Relaxed surfaces of AlZnPd2 (Fm-3m)

Miller indices refer to the conventional cell with roughly a = 6.1 Å. A slab's termination, or an adsorbate's site, needn't be the most stable one. Unless it was free, the lattice is the bulk crystal's, which may come from another functional.

A (110) slab (7 Al, 14 Pd and 7 Zn atoms), relaxed in r2SCAN:
28
Lattice="4.2987 0 0 0 6.0793 0 0 0 27.1762" pbc="T T F"
Zn 0 3.04 7.051
Al 0 0 7.154
Pd 2.149 1.497 7.248
Pd 2.149 4.582 7.248
Zn 2.149 0 9.315
Pd 0 1.53 9.324
Al 2.149 3.04 9.273
Pd 0 4.549 9.324
Al 0 0 11.447
Pd 2.149 1.524 11.425
Pd 2.149 4.555 11.425
Zn 0 3.04 11.459
Zn 2.149 0 13.588
Pd 0 1.516 13.588
Al 2.149 3.04 13.588
Pd 0 4.563 13.588
Al 0 0 15.729
Zn 0 3.04 15.718
Pd 2.149 1.524 15.751
Pd 2.149 4.555 15.751
Zn 2.149 0 17.861
Pd 0 1.53 17.852
Al 2.149 3.04 17.903
Pd 0 4.549 17.852
Pd 2.149 1.497 19.928
Pd 2.149 4.582 19.928
Al 0 0 20.022
Zn 0 3.04 20.125

A (331) slab (16 Al, 32 Pd and 16 Zn atoms), relaxed in r2SCAN:
64
Lattice="4.2987 0 0 0 18.7378 0 0 0 25.4376" pbc="T T F"
Zn 0 2.858 7.323
Pd 2.149 1.404 7.696
Pd 0 10.703 7.7
Al 2.149 9.345 7.922
Al 0 18.676 7.86
Pd 0 7.881 8.319
Pd 2.149 17.274 8.291
Zn 2.149 6.397 8.381
Zn 0 15.762 8.427
Pd 0 4.946 8.926
Pd 2.149 14.329 8.97
Al 2.149 3.522 9.12
Al 0 12.843 9.121
Pd 2.149 11.421 9.532
Pd 0 1.974 9.694
Zn 2.149 0.468 10.013
Zn 0 9.869 10.007
Pd 2.149 8.379 10.342
Pd 0 17.754 10.331
Al 0 6.919 10.632
Al 2.149 16.259 10.599
Pd 2.149 5.449 10.949
Pd 0 14.778 10.987
Zn 0 3.975 11.349
Zn 2.149 13.305 11.321
Pd 2.149 2.504 11.649
Pd 0 11.863 11.681
Al 2.149 10.376 11.983
Al 0 0.974 12.071
Pd 0 8.895 12.405
Pd 2.149 18.215 12.396
Zn 2.149 7.408 12.728
Zn 0 16.754 12.709
Pd 0 5.947 13.041
Pd 2.149 15.267 13.032
Al 2.149 4.45 13.366
Al 0 13.786 13.455
Pd 0 2.92 13.789
Pd 2.149 12.299 13.757
Zn 2.149 1.449 14.088
Zn 0 10.857 14.117
Pd 2.149 9.384 14.45
Pd 0 18.713 14.488
Al 0 7.903 14.839
Al 2.149 17.243 14.805
Pd 2.149 6.408 15.107
Pd 0 15.783 15.096
Zn 0 4.956 15.424
Zn 2.149 14.293 15.43
Pd 2.149 3.45 15.744
Pd 0 12.741 15.905
Al 0 1.902 16.318
Al 2.149 11.319 16.317
Pd 2.149 0.478 16.512
Pd 0 9.833 16.468
Zn 2.149 8.4 17.011
Pd 0 6.888 17.147
Pd 2.149 16.281 17.118
Zn 0 17.765 17.057
Al 0 14.817 17.516
Al 2.149 5.486 17.577
Pd 0 4.021 17.742
Pd 2.149 13.459 17.738
Zn 2.149 2.566 18.115

A (111) slab (8 Al, 16 Pd and 8 Zn atoms), relaxed in r2SCAN:
32
Lattice="4.2987 0 0 0 7.4456 0 0 0 28.3196" pbc="T T F"
Zn 0 2.459 7.311
Pd 2.149 1.305 8.156
Pd 0 4.912 8.186
Al 2.149 3.757 8.832
Al 0 7.414 8.841
Pd 2.149 6.224 9.648
Pd 0 2.471 9.866
Zn 2.149 1.213 10.684
Zn 0 4.991 10.695
Pd 0 -0.001 11.516
Pd 2.149 3.725 11.486
Al 2.149 6.194 12.344
Al 0 2.492 12.447
Pd 2.149 1.226 13.275
Pd 0 4.98 13.302
Zn 2.149 3.714 14.142
Zn 0 0.009 14.177
Pd 0 2.497 15.045
Pd 2.149 6.188 15.017
Al 2.149 1.23 15.872
Al 0 4.975 15.976
Pd 2.149 3.724 16.804
Pd 0 7.444 16.834
Zn 0 2.51 17.636
Zn 2.149 6.178 17.624
Pd 2.149 1.251 18.454
Pd 0 4.945 18.671
Al 2.149 3.754 19.479
Al 0 7.412 19.488
Pd 2.149 6.256 20.134
Pd 0 2.418 20.164
Zn 2.149 1.264 21.008

A (221) slab (11 Al, 22 Pd and 11 Zn atoms), relaxed in r2SCAN:
44
Lattice="4.2987 0 0 0 12.8962 0 0 0 25.4255" pbc="T T F"
Pd 2.149 1.285 7.372
Al 0 12.868 7.715
Zn 2.149 6.429 7.823
Pd 0 4.996 8.342
Pd 2.149 11.457 8.278
Zn 0 9.997 8.515
Al 2.149 3.528 8.588
Pd 0 2.185 9.136
Pd 2.149 8.635 9.202
Al 0 7.239 9.534
Zn 2.149 0.709 9.764
Pd 2.149 5.708 10.238
Pd 0 12.179 10.248
Al 2.149 10.762 10.686
Zn 0 4.266 10.775
Pd 2.149 2.876 11.202
Pd 0 9.33 11.18
Al 0 1.448 11.69
Zn 2.149 7.888 11.684
Pd 0 6.491 12.126
Pd 2.149 0.008 12.252
Al 2.149 5.015 12.713
Zn 0 11.463 12.713
Pd 2.149 10.022 13.173
Pd 0 3.539 13.299
Zn 2.149 2.143 13.742
Al 0 8.583 13.735
Pd 0 0.701 14.245
Pd 2.149 7.154 14.224
Zn 0 5.765 14.651
Al 2.149 12.165 14.739
Pd 2.149 4.323 15.187
Pd 0 10.748 15.177
Zn 2.149 9.321 15.662
Al 0 2.792 15.891
Pd 2.149 1.395 16.223
Pd 0 7.845 16.29
Al 2.149 6.503 16.837
Zn 0 0.034 16.91
Pd 0 5.034 17.084
Pd 2.149 11.469 17.147
Zn 2.149 3.602 17.602
Al 0 10.058 17.71
Pd 2.149 8.745 18.053
